Relaxed surfaces of BiSc6S4 (Cmcm)

Miller indices refer to the conventional cell with roughly a = 3.8 Å, b = 12.2 Å, c = 18.9 Å. A slab's termination, or an adsorbate's site, needn't be the most stable one. Unless it was free, the lattice is the bulk crystal's, which may come from another functional.

A (025) slab (8 Bi, 32 S and 48 Sc atoms), relaxed in r2SCAN+rVV10 with the first 34 atoms held:
88
Lattice="3.7965 0 0 1.8982 35.4936 0 0 0 27.6024" pbc="T T F"
S 3.796 25.192 11.697
Sc 1.898 26.931 11.921
S 3.796 8.079 12.091
Bi 3.796 21.264 12.084
S 3.796 28.738 12.122
S 1.898 11.249 12.282
Sc 1.898 30.554 12.343
S 3.796 14.366 12.403
Bi 1.898 4.351 12.602
S 1.898 17.536 12.595
S 3.796 32.37 12.563
Sc 1.898 34.178 12.765
S 1.898 0.423 12.988
Sc 3.796 2.111 13.243
Sc 1.898 9.056 13.491
Sc 3.796 6.264 13.79
Sc 3.796 12.231 13.813
Sc 1.898 15.369 13.934
Sc 3.796 18.507 14.054
Sc 3.796 24.474 14.077
Sc 1.898 21.682 14.376
Sc 3.796 28.627 14.624
S 1.898 30.315 14.879
Sc 3.796 32.054 15.102
S 1.898 13.202 15.273
Bi 1.898 26.387 15.265
S 1.898 33.861 15.304
Sc 1.898 0.184 15.524
S 3.796 16.372 15.464
S 1.898 19.489 15.585
S 3.796 2 15.745
Bi 3.796 9.474 15.783
S 3.796 22.659 15.776
Sc 1.898 3.807 15.946
Sc 3.796 1.95 7.72
Sc 1.898 5.076 7.673
Sc 3.796 8.192 7.826
Sc 3.796 14.175 7.762
Sc 1.898 11.431 7.99
S 1.898 20.129 8.27
Sc 3.796 18.442 8.386
S 1.898 23.633 8.764
Bi 1.898 16.15 8.886
S 1.898 2.935 8.974
S 3.796 6.071 9.111
Sc 3.796 21.766 9.101
S 1.898 9.202 9.203
S 1.898 27.228 9.198
Sc 3.796 25.365 9.262
Bi 1.898 34.692 9.303
S 3.796 12.362 9.401
S 1.898 30.785 9.64
Sc 3.796 28.987 9.708
Sc 3.796 32.51 10.053
Sc 3.796 3.895 10.35
Sc 1.898 1.054 10.6
Sc 1.898 7.035 10.622
Sc 3.796 10.226 10.722
Sc 1.898 13.408 10.809
Sc 1.898 19.39 10.8
Sc 3.796 16.557 11.191
Sc 1.898 23.469 11.368
S 3.796 5.568 16.146
Sc 1.898 7.283 16.49
Sc 3.796 14.183 16.674
Sc 1.898 17.33 17.02
Sc 1.898 11.354 17.071
Sc 3.796 20.47 17.141
Sc 1.898 29.7 17.338
Sc 1.898 23.568 17.394
Sc 3.796 26.87 17.748
Sc 1.898 33.803 17.795
S 1.898 0.037 18.238
Sc 3.796 1.825 18.161
Bi 3.796 31.671 18.266
S 3.796 18.313 18.428
Sc 3.796 5.411 18.585
S 3.796 24.598 18.644
S 1.898 3.561 18.66
S 1.898 21.391 18.682
Sc 3.796 8.981 18.764
Bi 1.898 14.561 18.975
S 1.898 27.874 18.961
S 1.898 7.127 19.094
Sc 3.796 12.286 19.492
S 1.898 10.606 19.602
Sc 1.898 19.17 19.828
Sc 3.796 16.531 20.105

A (135) slab (10 Bi, 40 S and 60 Sc atoms), relaxed in r2SCAN+rVV10 with the first 45 atoms held:
110
Lattice="8.2944 0 0 -3.5559 23.2616 0 0 0 27.3745" pbc="T T F"
Sc 5.688 13.435 11.465
Sc 3.763 3.581 11.674
S -0.097 14.199 11.729
S 0.378 0.508 11.925
Sc 4.376 7.304 11.894
Bi -0.978 7.206 12.027
Sc 2.4 14.979 11.989
S 4.863 15.733 12.191
Sc 1.619 20.873 12.174
S 1.299 3.997 12.334
Sc -0.988 16.456 12.347
Sc 6.162 0.986 12.576
Sc 1.463 8.777 12.805
S -0.825 21.236 12.818
Sc 7.15 4.36 12.979
S 3.906 9.5 12.961
Bi 1.453 18.027 13.125
S 3.653 1.463 13.227
Sc 6.369 10.254 13.163
Sc 4.393 17.929 13.259
S 0.572 11.034 13.424
Sc -3.288 21.653 13.479
Sc 3.081 11.798 13.687
Sc 1.156 1.943 13.896
S 5.591 12.561 13.951
Sc 1.769 5.667 14.116
S 2.51 22.132 14.147
Bi 4.71 5.568 14.249
Sc -0.207 13.341 14.211
S 2.256 14.096 14.413
Sc -0.988 19.235 14.396
S 6.987 2.36 14.556
Sc 4.7 14.819 14.569
Sc 0 22.61 14.798
Sc 7.15 7.139 15.027
S 4.863 19.598 15.04
Sc 4.544 2.722 15.201
S 1.299 7.862 15.183
Bi -1.154 16.39 15.347
Sc 3.763 8.617 15.385
S -2.51 23.087 15.449
Sc 1.787 16.291 15.481
S 6.259 9.397 15.646
Sc 2.4 20.015 15.701
Sc 0.475 10.16 15.909
Bi 4.431 10.73 7.435
Sc 1.565 10.707 7.8
S 6.358 7.177 7.883
S 0.809 12.954 8.281
Sc -1.581 12.13 8.493
Sc 4.118 7.782 8.603
S 0.325 4.618 8.848
Sc 3.288 13.453 8.919
S 5.731 14.379 8.901
Sc 5.359 1.609 9.364
Sc -0.039 15.057 9.412
S 2.46 15.856 9.396
Sc -1.317 8.938 9.518
S 2.926 2.058 9.675
Sc 6.428 5.451 9.735
S -0.92 17.413 9.831
Bi 1.663 8.814 9.883
Sc 4.917 16.594 9.903
S 3.86 5.618 9.978
Sc 4.117 22.526 10.075
Sc 1.518 17.99 10.229
Sc 0.485 2.611 10.329
Sc 4.086 10.469 10.502
Bi 4.005 19.588 10.5
S 1.695 22.76 10.551
Sc 1.419 5.914 10.658
S 6.553 11.115 10.777
Sc 0.744 11.913 10.831
S 6.244 3.12 11.041
Sc -1.451 19.483 11.162
Sc 2.888 0.075 11.308
S 3.19 12.673 11.285
Sc 6.841 0.267 16.038
S 2.97 10.929 16.093
Sc 7.598 4.116 16.218
S -0.085 20.484 16.311
Sc 5.42 11.687 16.545
S -0.393 12.484 16.603
Sc 4.742 17.639 16.66
S 4.464 0.788 16.852
Bi 2.149 3.999 16.864
Sc 2.067 13.135 16.886
Sc -2.564 21.016 17.016
Sc 4.638 5.601 17.145
Sc 2.043 1.064 17.303
S 2.28 17.936 17.266
S 7.074 6.183 17.549
Sc 1.237 7.002 17.47
Bi 4.485 14.775 17.504
S 3.277 21.605 17.705
Sc -0.833 14.68 17.836
Sc -0.206 18.399 17.893
S 3.699 7.74 17.978
Sc 6.201 8.541 17.963
Sc 0.765 21.868 18.113
S 0.429 9.221 18.473
Sc 2.872 10.142 18.458
S -2.657 19.022 18.626
Sc 2.019 15.86 18.778
Sc -0.548 11.47 18.89
Sc 3.183 19.492 18.927
S 5.353 10.646 19.093
S -0.248 16.438 19.49
Sc 4.601 12.892 19.589
Bi 1.739 12.863 19.953

A (013) slab (8 Bi, 32 S and 48 Sc atoms), relaxed in r2SCAN+rVV10 with the first 28 atoms held:
88
Lattice="3.7965 0 0 0 40.741 0 0 0 26.679" pbc="T T F"
Bi 0 2.482 11.256
Sc 1.898 23.046 11.357
S 0 36.371 12.114
S 1.898 39.546 12.057
S 1.898 33.254 12.236
S 0 30.079 12.293
Sc 0 5.838 12.993
Bi 1.898 26.402 13.094
Sc 0 10.021 13.214
S 1.898 11.724 13.336
Sc 0 13.475 13.423
Sc 0 40.629 13.436
Sc 1.898 3.078 13.509
S 1.898 15.292 13.483
Sc 0 17.12 13.561
S 1.898 18.948 13.639
Sc 1.898 31.162 13.613
Sc 1.898 37.491 13.561
Sc 0 20.765 13.698
Sc 0 34.352 13.686
S 1.898 22.517 13.786
Sc 0 24.219 13.907
Bi 1.898 7.838 14.028
Sc 0 28.402 14.128
S 0 4.161 14.828
S 1.898 0.986 14.885
S 0 38.61 15.008
S 1.898 35.435 15.065
S 1.898 1.048 7.54
Sc 0 35.837 7.477
Bi 1.898 15.702 7.707
S 1.898 4.568 7.766
Sc 0 40.121 7.789
S 1.898 8.176 7.914
Sc 1.898 33.083 7.943
S 1.898 11.75 8.046
Sc 0 6.328 8.14
Sc 0 30.083 8.114
Sc 0 2.739 8.242
Sc 0 9.958 8.312
Sc 0 13.519 8.356
Bi 1.898 37.876 8.47
Sc 0 17.665 8.691
S 0 34.171 9.266
S 0 27.975 9.449
S 1.898 31.035 9.405
S 1.898 24.678 9.526
Sc 1.898 0.509 10.124
Bi 0 20.952 10.324
Sc 1.898 4.607 10.376
S 0 6.334 10.585
Sc 1.898 8.088 10.618
Sc 1.898 35.298 10.608
Sc 1.898 11.708 10.733
Sc 0 25.772 10.653
Sc 0 38.455 10.731
S 0 9.896 10.752
S 0 13.543 10.842
Sc 0 32.139 10.773
Sc 1.898 15.387 10.876
Sc 1.898 28.975 10.907
S 0 17.128 11.064
Sc 1.898 18.88 11.175
Sc 1.898 11.236 15.855
Bi 0 31.776 15.872
Sc 1.898 15.408 15.976
Sc 1.898 18.954 16.075
Sc 1.898 26.147 16.083
Sc 1.898 5.34 16.152
Sc 1.898 22.566 16.224
Sc 0 8.513 16.29
S 0 17.171 16.28
Sc 0 2.085 16.352
S 0 20.728 16.438
Sc 0 36.492 16.404
Sc 1.898 39.762 16.429
S 0 24.331 16.528
Sc 1.898 29.521 16.506
Bi 0 13.298 16.605
S 0 27.846 16.727
Sc 1.898 33.811 16.89
S 0 6.372 17.536
S 1.898 3.295 17.688
S 1.898 9.471 17.699
S 0 40.676 17.983
Sc 1.898 7.248 18.896
Sc 1.898 1.267 19.032
Sc 0 4.369 19.037

A (134) slab (10 Bi, 40 S and 60 Sc atoms), relaxed in r2SCAN+rVV10:
110
Lattice="8.2944 0 0 2.1319 21.7377 0 0 0 27.0601" pbc="T T F"
Bi 4.368 11.666 7.349
Sc 1.508 11.668 7.787
Sc 7.907 4.093 7.94
S 9.028 13.955 8.025
S 6.365 8.19 8.149
S 5.427 4.561 8.162
Sc 6.647 13.146 8.304
S 5.654 15.417 8.501
Sc 3.217 14.476 8.621
Sc 4.111 8.858 8.792
Sc 2.003 1.809 8.904
Sc 2.96 4.95 8.882
S 2.374 16.899 8.87
Sc 8.157 16.125 9.014
S 7.286 18.522 9.136
S 7.829 2.11 9.323
Sc 4.832 17.704 9.307
Bi 3.88 20.636 9.278
S 8.797 5.815 9.365
Sc 9.71 19.082 9.52
Sc 6.971 10.089 9.62
Sc 6.289 6.352 9.933
Sc 5.426 2.752 10.02
Bi 1.656 9.975 10.037
Sc 6.691 20.765 10.184
S 3.784 6.822 10.417
Sc 4.042 11.717 10.426
S 2.934 3.259 10.678
S 6.504 12.379 10.689
Sc 9.008 13.142 10.652
Sc 7.787 0.325 11.057
S 3.141 13.986 11.068
Sc 5.624 14.779 11.12
Sc 0.425 3.837 11.157
Sc 1.364 7.235 11.218
S 8.143 15.5 11.421
Sc 2.322 16.386 11.517
S 5.359 0.815 11.733
S 4.802 17.126 11.708
Sc 7.255 17.879 11.74
S 6.217 4.404 11.752
Sc 4.284 8.671 12.055
Bi 7.216 8.642 12.23
Sc 3.735 5.009 12.33
Sc 4.423 19.549 12.255
Sc 2.94 1.416 12.428
Bi 9.796 19.397 12.436
S 0.358 1.837 12.891
S 1.282 5.438 12.98
Sc 1.422 10.198 12.974
S 3.891 10.956 12.977
Sc 6.365 11.738 13.167
S 8.867 12.533 13.311
Sc 6.162 2.457 13.53
Sc 7.147 5.921 13.538
Sc 3.081 13.326 13.53
Sc 7.31 20.73 13.522
S 5.59 14.118 13.749
Sc 8.092 14.913 13.893
S 2.271 15.696 14.083
Sc 4.741 16.454 14.086
S 4.881 21.214 14.08
S 3.672 3.077 14.169
Sc 1.09 3.498 14.632
Bi 4.661 7.255 14.624
Sc 2.427 21.642 14.73
Sc 1.739 7.103 14.805
Bi 7.24 18.009 14.83
Sc 1.878 17.981 15.005
S 6.108 0.51 15.308
S 6.966 4.099 15.328
Sc 7.202 8.773 15.32
S 1.361 9.526 15.352
Sc 3.84 10.265 15.543
S 6.314 11.151 15.639
Sc 4.798 19.417 15.842
Sc 3.605 1.077 15.903
Sc 8.832 11.872 15.94
Sc 4.538 4.589 16.003
S 3.022 12.666 15.992
S 1.096 1.654 16.382
Sc 5.449 13.509 16.408
S 7.953 14.273 16.371
Sc 2.121 14.935 16.634
S 2.379 19.829 16.643
Sc 7.766 5.887 16.876
Sc 6.899 2.162 17.04
Bi 4.507 16.676 17.023
Sc 8.168 20.3 17.127
Sc 7.486 16.563 17.44
Sc 4.746 7.569 17.54
S 4.496 2.804 17.737
S 5.66 20.837 17.695
Bi 2.282 6.015 17.782
Sc 1.331 8.947 17.753
S 7.171 8.129 17.924
Sc 6.299 10.526 18.046
Sc 2.028 3.105 18.156
S 3.788 9.753 18.19
Sc 3.203 21.702 18.178
Sc 2.052 17.793 18.268
Sc 2.945 12.175 18.439
S 8.803 11.235 18.559
Sc 7.81 13.505 18.756
S 6.898 0.353 18.898
S 8.092 18.462 18.911
S 5.429 12.696 19.035
Sc 4.418 0.821 19.121
Sc 4.654 14.984 19.273
Bi 1.795 14.986 19.711

A (013) slab (8 Bi, 32 S and 48 Sc atoms), relaxed in r2SCAN+rVV10 with the first 40 atoms held:
88
Lattice="3.7965 0 0 0 40.741 0 0 0 25.8642" pbc="T T F"
Sc 0 25.156 10.979
Bi 1.898 4.979 11.079
Sc 0 29.339 11.2
S 1.898 31.041 11.321
Sc 0 19.206 11.421
Sc 0 32.793 11.409
Sc 1.898 16.067 11.546
Sc 1.898 22.396 11.494
S 1.898 34.61 11.468
Sc 0 36.438 11.546
Sc 1.898 9.739 11.598
S 1.898 38.266 11.624
Sc 0 12.929 11.671
Sc 0 40.083 11.684
S 1.898 1.093 11.771
Sc 0 2.796 11.893
Bi 1.898 27.156 12.014
Sc 0 6.979 12.114
S 0 23.479 12.814
S 1.898 20.304 12.871
S 0 17.187 12.993
S 1.898 14.012 13.05
Sc 1.898 30.512 13.75
Bi 0 10.335 13.851
Sc 1.898 34.694 13.971
S 0 36.397 14.093
Sc 1.898 24.561 14.193
Sc 1.898 38.148 14.18
S 0 39.966 14.24
Sc 1.898 1.053 14.318
Sc 0 21.423 14.318
Sc 0 27.752 14.266
S 0 2.881 14.396
Sc 0 15.095 14.37
Sc 1.898 18.285 14.443
Sc 1.898 4.698 14.456
S 0 6.449 14.543
Sc 1.898 8.152 14.665
Bi 0 32.512 14.785
Sc 1.898 12.335 14.885
S 1.898 3.228 7.492
S 0 6.604 7.614
Sc 1.898 19.742 8.253
S 0 25.721 8.387
Bi 0 40.235 8.504
Sc 0 4.336 8.606
Sc 1.898 24.049 8.61
S 0 29.234 8.578
Sc 0 17.062 8.71
S 0 32.835 8.674
Sc 1.898 13.798 8.786
S 0 36.383 8.829
Sc 0 10.883 8.911
Sc 1.898 30.999 8.889
Sc 1.898 7.39 9.037
Sc 1.898 27.422 9.027
Sc 1.898 34.611 9.044
Sc 1.898 38.137 9.135
Bi 0 21.789 9.231
Sc 1.898 1.542 9.27
S 0 14.949 10.083
S 1.898 18.094 10.054
S 0 8.704 10.267
S 1.898 11.838 10.296
S 0 25.653 15.569
S 1.898 28.786 15.597
S 0 19.397 15.81
S 1.898 22.542 15.781
Bi 1.898 15.702 16.633
Sc 0 35.949 16.594
Sc 0 40.094 16.729
Sc 0 2.879 16.821
Sc 0 10.068 16.837
Sc 0 30.101 16.828
S 1.898 1.108 17.035
Sc 0 6.492 16.975
Sc 1.898 26.608 16.953
Sc 0 23.692 17.078
S 1.898 4.655 17.191
Sc 1.898 20.429 17.154
S 1.898 8.256 17.286
Sc 0 13.441 17.254
Sc 1.898 33.155 17.258
Bi 1.898 37.996 17.36
S 1.898 11.77 17.477
Sc 0 17.748 17.611
S 1.898 30.887 18.25
S 0 34.262 18.372

A (132) slab (8 Bi, 32 S and 48 Sc atoms), relaxed in r2SCAN+rVV10:
88
Lattice="8.2944 0 0 -3.0812 19.5218 0 0 0 25.354" pbc="T T F"
S 0.525 11.046 7.377
Sc 2.214 6.825 8.134
Sc -1.708 11.73 8.105
S -0.241 7.443 8.267
Bi 4.147 13.416 8.272
Bi 7.095 3.309 8.385
S 2.165 0.824 8.49
Sc 1.197 13.11 8.538
Sc 4.621 1.571 8.643
S 0.75 15.591 8.649
S 2.442 18.77 8.568
S -2.59 17.226 8.667
Sc 7.975 0.164 8.915
Sc 5.609 8.066 8.884
Sc 3.237 16.353 8.904
Sc -0.06 18.009 8.947
Sc -1.679 14.883 8.971
Sc 1.606 3.175 9.082
S 3.113 8.899 9.092
Sc 4.621 4.852 9.425
Sc 0.606 9.571 9.519
S 6.443 10.145 10.043
S 2.199 5.367 10.096
Sc -0.249 5.999 10.448
Sc 4.049 10.815 10.435
S 5.551 6.663 10.949
Sc 2.066 0.803 11.183
Sc -1.275 12.304 11.213
Sc 3.045 7.398 11.337
Bi 1.648 12.332 11.286
Sc 2.343 18.884 11.271
S 7.912 0.067 11.4
Sc 7.493 2.531 11.386
Bi 4.53 2.556 11.367
Sc 4.109 14.035 11.419
Sc 0.704 15.567 11.356
S 3.169 16.404 11.387
Sc -2.613 17.186 11.361
S -0.121 17.989 11.432
S -1.762 14.765 11.476
S 0.548 8.069 11.75
Sc 2.071 4.093 12.249
Sc 6.365 8.781 12.196
S -0.365 4.628 12.702
S 3.921 9.43 12.652
Sc 1.485 9.965 13.105
Sc 5.485 5.277 13.158
S 3.008 5.988 13.604
Sc 7.741 0.023 13.935
S 0.595 15.591 13.922
S 2.237 18.815 13.878
Sc 0.511 6.66 14.017
Bi -0.974 11.502 13.987
Sc 4.357 11.527 13.968
S 3.938 13.991 13.953
Sc 3.088 16.393 13.993
S -2.695 17.176 13.967
Sc -0.229 18.012 13.998
Bi 1.908 1.726 14.068
Sc 4.831 1.754 14.141
Sc -1.869 14.695 14.083
Sc 1.49 13.254 14.171
S 6.299 7.395 14.405
Sc -0.493 3.243 14.919
Sc 3.805 8.059 14.906
S 5.407 3.913 15.311
S 1.357 8.691 15.258
Sc 2.95 4.487 15.835
Sc -1.065 9.206 15.929
S 0.443 5.159 16.262
Sc 1.95 10.882 16.272
Sc 3.876 13.893 16.438
Sc 0.535 15.571 16.407
Sc 5.532 17.227 16.45
Sc 2.154 18.697 16.383
Sc 6.241 5.992 16.47
Sc -1.065 12.487 16.711
S 3.065 16.354 16.687
S -0.276 17.989 16.705
Sc 2.359 0.948 16.816
S -1.967 14.809 16.786
S 1.391 13.233 16.864
Bi 4.756 10.749 16.969
Bi 7.703 0.642 17.082
S 3.797 6.615 17.087
Sc 5.264 2.328 17.249
Sc 1.342 7.233 17.22
S 3.031 3.012 17.977
